Relaxed point defects in Ag3AuIn (Pnma)

Each is one defect in a periodic cell, named by the atoms that it adds and removes. Nearby atoms may have rearranged, and its site needn't be the most stable one. Unless it was free, the lattice is the bulk crystal's, which may come from another functional.

One Au vacancy (Ag48Au15In16), relaxed in r2SCAN:
79
Lattice="10.2793 0 0 -5.1397 -9.5433 0 0 0 -14.9094" pbc="T T T"
Ag 1.701 -5.967 -14.851
Ag 6.841 -1.19 -14.851
Ag 6.837 -5.972 -14.849
Ag 1.697 -1.186 -14.849
Ag -4.32 -8.35 -13.556
Ag 0.817 -8.35 -13.484
Ag 0.825 -3.591 -13.499
Ag 5.965 -3.566 -13.499
Au -0.9 -5.968 -13.419
Au 4.26 -5.983 -13.441
Au 4.239 -1.189 -13.419
Au 9.399 -1.175 -13.441
In -1.784 -8.35 -12.07
In 3.395 -8.35 -12.058
In -1.758 -3.568 -12.063
In 3.382 -3.59 -12.063
Ag 1.639 -5.974 -11.939
Ag 6.769 -5.963 -11.942
Ag 1.63 -1.194 -11.942
Ag 6.779 -1.184 -11.939
Ag -0.937 -5.964 -10.442
Ag 4.205 -5.964 -10.437
Ag 4.202 -1.194 -10.442
Ag 9.345 -1.194 -10.437
In -4.332 -8.35 -10.31
In 0.808 -8.35 -10.316
In 0.814 -3.58 -10.316
In 5.954 -3.577 -10.316
Au 1.677 -5.967 -8.951
Au 6.819 -5.965 -8.951
Au 1.679 -1.192 -8.951
Au 6.816 -1.19 -8.951
Ag -1.741 -8.35 -8.871
Ag 3.397 -8.35 -8.867
Ag -1.741 -3.578 -8.869
Ag 3.399 -3.58 -8.869
Ag -0.864 -5.964 -7.522
Ag 4.272 -5.966 -7.513
Ag 4.275 -1.193 -7.522
Ag 9.411 -1.191 -7.513
Ag -4.267 -8.35 -7.379
Ag 0.875 -8.35 -7.383
Ag 0.873 -3.583 -7.383
Ag 6.013 -3.574 -7.383
Au -1.675 -8.35 -5.953
Ag 1.745 -5.965 -6.021
Ag 6.889 -5.961 -6.034
Ag 1.749 -1.196 -6.034
Ag 6.885 -1.192 -6.021
Au 3.47 -8.35 -5.945
Au -1.668 -3.569 -5.948
Au 3.471 -3.588 -5.948
In -0.826 -5.957 -4.59
In 4.345 -5.987 -4.571
In 4.314 -1.201 -4.59
In 9.484 -1.171 -4.571
Ag 0.928 -8.35 -4.476
Ag 0.941 -3.552 -4.468
Ag 6.081 -3.605 -4.468
Ag -4.198 -8.35 -4.447
Ag -1.647 -8.35 -2.971
Ag 3.526 -8.35 -2.953
Ag -1.653 -3.606 -2.989
Ag 3.487 -3.551 -2.989
In 1.758 -5.958 -2.86
In 6.898 -1.199 -2.86
In 6.865 -6.082 -2.787
In 1.725 -1.075 -2.787
Au 0.894 -8.35 -1.499
Au 0.893 -3.565 -1.516
Au 6.032 -3.592 -1.516
Ag -0.836 -5.975 -1.419
Ag 4.324 -5.981 -1.428
Ag 4.303 -1.182 -1.419
Ag 9.463 -1.177 -1.428
Ag -1.736 -8.35 -0.089
Ag 3.439 -8.35 -0.082
Ag -1.696 -3.573 -0.08
Ag 3.444 -3.585 -0.08

One Ag vacancy (Ag47Au16In16), relaxed in r2SCAN:
79
Lattice="10.2793 0 0 -5.1397 -9.5433 0 0 0 -14.9094" pbc="T T T"
Ag 6.836 -5.951 -14.856
Ag 1.696 -1.205 -14.856
Ag 1.691 -5.978 -14.847
Ag 6.831 -1.179 -14.847
Ag -4.294 -8.35 -13.575
Ag 0.814 -3.583 -13.509
Ag 5.954 -3.573 -13.509
Ag 0.851 -8.35 -13.434
Au -0.913 -5.988 -13.415
Au 4.238 -5.982 -13.406
Au 4.227 -1.168 -13.415
Au 9.378 -1.174 -13.406
In -1.77 -3.582 -12.084
In 3.369 -3.575 -12.084
In -1.892 -8.35 -12.01
Ag 1.642 -5.972 -11.955
Ag 6.781 -1.185 -11.955
In 3.645 -8.35 -11.926
Ag 6.732 -6.002 -11.929
Ag 1.592 -1.154 -11.929
Ag -0.964 -5.953 -10.473
Ag 4.175 -1.203 -10.473
In 0.841 -8.35 -10.386
Ag 4.224 -5.979 -10.434
Ag 9.364 -1.178 -10.434
In 0.804 -3.563 -10.349
In 5.943 -3.594 -10.349
Ag -1.777 -8.35 -9.051
Au 1.65 -5.96 -9.002
Au 6.778 -6 -9.01
Au 1.639 -1.156 -9.01
Au 6.789 -1.197 -9.002
Ag 3.4 -8.35 -8.948
Ag -1.764 -3.586 -8.902
Ag 3.375 -3.57 -8.902
In -4.274 -8.35 -7.611
Ag -0.896 -5.989 -7.575
Ag 4.242 -5.952 -7.56
Ag 4.244 -1.167 -7.575
Ag 9.382 -1.204 -7.56
Ag 0.846 -8.35 -7.445
Ag 0.841 -3.598 -7.416
Ag 5.981 -3.559 -7.416
Ag 1.733 -5.975 -6.072
Ag 6.858 -5.946 -6.061
Ag 1.718 -1.211 -6.061
Ag 6.873 -1.182 -6.072
Au -1.725 -8.35 -6.03
Au 3.462 -8.35 -6.009
Au -1.699 -3.581 -5.991
Au 3.441 -3.575 -5.991
In -0.826 -5.971 -4.647
In 4.302 -5.956 -4.613
In 4.314 -1.186 -4.647
In 9.442 -1.201 -4.613
Ag -4.228 -8.35 -4.524
Ag 0.91 -8.35 -4.527
Ag 0.918 -3.586 -4.496
Ag 6.057 -3.571 -4.496
Ag -1.644 -8.35 -3.005
Ag 3.481 -8.35 -3.002
Ag -1.649 -3.579 -2.999
Ag 3.491 -3.577 -2.999
In 1.738 -5.966 -2.868
In 6.889 -5.967 -2.879
In 1.75 -1.19 -2.879
In 6.877 -1.191 -2.868
Au -4.251 -8.35 -1.539
Au 0.883 -8.35 -1.504
Au 0.881 -3.576 -1.511
Au 6.02 -3.58 -1.511
Ag -0.837 -5.96 -1.428
Ag 4.304 -5.977 -1.422
Ag 4.303 -1.197 -1.428
Ag 9.444 -1.18 -1.422
Ag -1.681 -8.35 -0.072
Ag -1.708 -3.566 -0.082
Ag 3.432 -3.591 -0.082
Ag 3.413 -8.35 -0.047

One In vacancy (Ag48Au16In15), relaxed in r2SCAN:
79
Lattice="10.2793 0 0 -5.1397 -9.5433 0 0 0 -14.9094" pbc="T T T"
Ag 1.706 -5.978 -14.823
Ag 6.851 -5.951 -14.832
Ag 1.712 -1.206 -14.832
Ag 6.845 -1.179 -14.823
Ag -4.292 -8.35 -13.552
Ag 0.821 -3.591 -13.484
Ag 5.961 -3.567 -13.484
Ag 0.849 -8.35 -13.412
Au -0.901 -5.994 -13.386
Au 4.247 -5.981 -13.375
Au 4.239 -1.164 -13.386
Au 9.386 -1.177 -13.375
In -1.761 -3.583 -12.05
In 3.379 -3.574 -12.05
In -1.901 -8.35 -11.968
In 3.646 -8.35 -11.901
Ag 1.657 -5.988 -11.922
Ag 6.743 -5.997 -11.907
Ag 1.603 -1.161 -11.907
Ag 6.796 -1.17 -11.922
Ag -0.956 -5.973 -10.444
Ag 4.257 -5.993 -10.398
Ag 4.184 -1.184 -10.444
Ag 9.397 -1.164 -10.398
In 0.836 -8.35 -10.337
In 0.814 -3.578 -10.329
In 5.953 -3.579 -10.329
Ag -1.842 -8.35 -8.976
Au 1.677 -5.966 -8.971
Au 6.796 -5.986 -8.983
Au 1.656 -1.171 -8.983
Au 6.817 -1.191 -8.971
Ag 3.454 -8.35 -8.917
Ag -1.744 -3.575 -8.876
Ag 3.396 -3.583 -8.876
Ag -0.88 -5.993 -7.556
Ag 4.259 -1.165 -7.556
Ag -4.29 -8.35 -7.518
Ag 4.285 -5.974 -7.53
Ag 9.424 -1.183 -7.53
Ag 0.875 -8.35 -7.423
Ag 0.857 -3.598 -7.394
Ag 5.996 -3.559 -7.394
Ag 6.875 -5.976 -6.074
Ag 1.735 -1.182 -6.074
Au -1.7 -8.35 -6.019
Au 3.471 -8.35 -5.977
Ag 1.751 -5.975 -6.05
Au -1.685 -3.582 -5.97
Au 3.455 -3.576 -5.97
Ag 6.891 -1.183 -6.05
In -0.817 -5.971 -4.625
In 4.328 -5.964 -4.599
In 4.322 -1.187 -4.625
In 9.468 -1.193 -4.599
Ag -4.214 -8.35 -4.515
Ag 0.922 -8.35 -4.5
Ag 0.933 -3.579 -4.477
Ag 6.073 -3.578 -4.477
Ag -1.64 -8.35 -2.997
Ag 3.491 -8.35 -2.973
Ag -1.633 -3.578 -2.982
Ag 3.507 -3.58 -2.982
In 6.906 -5.969 -2.86
In 1.766 -1.189 -2.86
In 1.753 -5.965 -2.849
In 6.893 -1.192 -2.849
Au -4.247 -8.35 -1.518
Au 0.884 -8.35 -1.486
Au 0.895 -3.576 -1.49
Au 6.034 -3.582 -1.49
Ag -0.822 -5.96 -1.403
Ag 4.32 -5.977 -1.396
Ag 4.317 -1.197 -1.403
Ag 9.459 -1.18 -1.396
Ag -1.698 -3.567 -0.055
Ag 3.441 -3.591 -0.055
Ag -1.678 -8.35 -0.048
Ag 3.417 -8.35 -0.022
